Relaxed structures: Li2O

A uniaxial stress strained Li2O along [100]. Positive strain is tensile. The atoms and the rest of the lattice relaxed, so that the only stress is the imposed one.

Li2O (Pnma), relaxed in LDA (GPAW):
{"group": "Pnma", "cell": {"a": 5.033, "b": 3.067, "c": 5.804}, "sites": [["Li", "4c", 0.0136, 0.25, 0.8395], ["Li", "4c", 0.1419, 0.25, 0.4213], ["O", "4c", 0.2459, 0.75, 0.6022]]}

Li2O (Pnma), -0.8% uniaxial strain along [100], relaxed in HSE06 (VASP):
{"group": "Pnma", "cell": {"a": 5.005, "b": 3.088, "c": 5.825}, "sites": [["Li", "4c", 0.0084, 0.25, 0.842], ["Li", "4c", 0.1405, 0.25, 0.4191], ["O", "4c", 0.247, 0.75, 0.599]]}

Li2O (Pnma), -0.8% uniaxial strain along [100], relaxed in PBEsol (VASP):
{"group": "Pnma", "cell": {"a": 5.025, "b": 3.096, "c": 5.847}, "sites": [["Li", "4c", 0.011, 0.25, 0.8403], ["Li", "4c", 0.1415, 0.25, 0.4202], ["O", "4c", 0.2465, 0.75, 0.6003]]}

Li2O (Pnma), -0.8% uniaxial strain along [100], relaxed in r2SCAN (VASP):
{"group": "Pnma", "cell": {"a": 5.008, "b": 3.094, "c": 5.835}, "sites": [["Li", "4c", 0.0087, 0.25, 0.8409], ["Li", "4c", 0.1414, 0.25, 0.4196], ["O", "4c", 0.2472, 0.75, 0.5992]]}

Li2O (Pnma), -0.8% uniaxial strain along [100], relaxed in LDA (GPAW):
{"group": "Pnma", "cell": {"a": 4.993, "b": 3.07, "c": 5.816}, "sites": [["Li", "4c", 0.0124, 0.25, 0.8395], ["Li", "4c", 0.142, 0.25, 0.421], ["O", "4c", 0.2466, 0.75, 0.6019]]}

Li2O (Pnma), +0.8% uniaxial strain along [100], relaxed in HSE06 (VASP):
{"group": "Pnma", "cell": {"a": 5.086, "b": 3.083, "c": 5.798}, "sites": [["Li", "4c", 0.0113, 0.25, 0.841], ["Li", "4c", 0.141, 0.25, 0.4206], ["O", "4c", 0.2457, 0.75, 0.6]]}

Li2O (Pnma), +0.8% uniaxial strain along [100], relaxed in PBEsol (VASP):
{"group": "Pnma", "cell": {"a": 5.106, "b": 3.091, "c": 5.82}, "sites": [["Li", "4c", 0.0136, 0.25, 0.8398], ["Li", "4c", 0.1418, 0.25, 0.421], ["O", "4c", 0.2452, 0.75, 0.601]]}

Li2O (Pnma), +0.8% uniaxial strain along [100], relaxed in LDA (GPAW):
{"group": "Pnma", "cell": {"a": 5.073, "b": 3.064, "c": 5.794}, "sites": [["Li", "4c", 0.0145, 0.25, 0.8395], ["Li", "4c", 0.1419, 0.25, 0.4213], ["O", "4c", 0.2455, 0.75, 0.6024]]}

Li2O (Pnma), +1.6% uniaxial strain along [100], relaxed in HSE06 (VASP):
{"group": "Pnma", "cell": {"a": 5.126, "b": 3.079, "c": 5.782}, "sites": [["Li", "4c", 0.0153, 0.25, 0.8406], ["Li", "4c", 0.1414, 0.25, 0.4212], ["O", "4c", 0.245, 0.75, 0.601]]}

Li2O (Pnma), +1.6% uniaxial strain along [100], relaxed in PBEsol (VASP):
{"group": "Pnma", "cell": {"a": 5.147, "b": 3.088, "c": 5.808}, "sites": [["Li", "4c", 0.0152, 0.25, 0.8394], ["Li", "4c", 0.1422, 0.25, 0.4215], ["O", "4c", 0.2446, 0.75, 0.6015]]}

Li2O (Pnma), +1.6% uniaxial strain along [100], relaxed in r2SCAN (VASP):
{"group": "Pnma", "cell": {"a": 5.129, "b": 3.082, "c": 5.797}, "sites": [["Li", "4c", 0.017, 0.25, 0.8402], ["Li", "4c", 0.1412, 0.25, 0.4207], ["O", "4c", 0.2452, 0.75, 0.6013]]}

Li2O (Pnma), +1.6% uniaxial strain along [100], relaxed in LDA (GPAW):
{"group": "Pnma", "cell": {"a": 5.114, "b": 3.062, "c": 5.782}, "sites": [["Li", "4c", 0.016, 0.25, 0.8395], ["Li", "4c", 0.1417, 0.25, 0.422], ["O", "4c", 0.2448, 0.75, 0.603]]}

Li2O (Pnma), +1.6% uniaxial strain along [100], other dimensions held, relaxed in HSE06 (VASP):
{"group": "Pnma", "cell": {"a": 5.126, "b": 3.085, "c": 5.814}, "sites": [["Li", "4c", 0.0112, 0.25, 0.8419], ["Li", "4c", 0.1409, 0.25, 0.4203], ["O", "4c", 0.246, 0.75, 0.5997]]}

Li2O (Pnma), +1.6% uniaxial strain along [100], other dimensions held, relaxed in PBEsol (VASP):
{"group": "Pnma", "cell": {"a": 5.147, "b": 3.093, "c": 5.835}, "sites": [["Li", "4c", 0.0141, 0.25, 0.8402], ["Li", "4c", 0.1418, 0.25, 0.4213], ["O", "4c", 0.2452, 0.75, 0.6012]]}

Li2O (Pnma), +1.6% uniaxial strain along [100], other dimensions held, relaxed in r2SCAN (VASP):
{"group": "Pnma", "cell": {"a": 5.129, "b": 3.093, "c": 5.822}, "sites": [["Li", "4c", 0.0164, 0.25, 0.8409], ["Li", "4c", 0.1409, 0.25, 0.4204], ["O", "4c", 0.2457, 0.75, 0.6008]]}

Li2O (Pnma), +1.6% uniaxial strain along [100], other dimensions held, relaxed in LDA (GPAW):
{"group": "Pnma", "cell": {"a": 5.114, "b": 3.067, "c": 5.803}, "sites": [["Li", "4c", 0.0152, 0.25, 0.8401], ["Li", "4c", 0.1417, 0.25, 0.4217], ["O", "4c", 0.2451, 0.75, 0.6027]]}
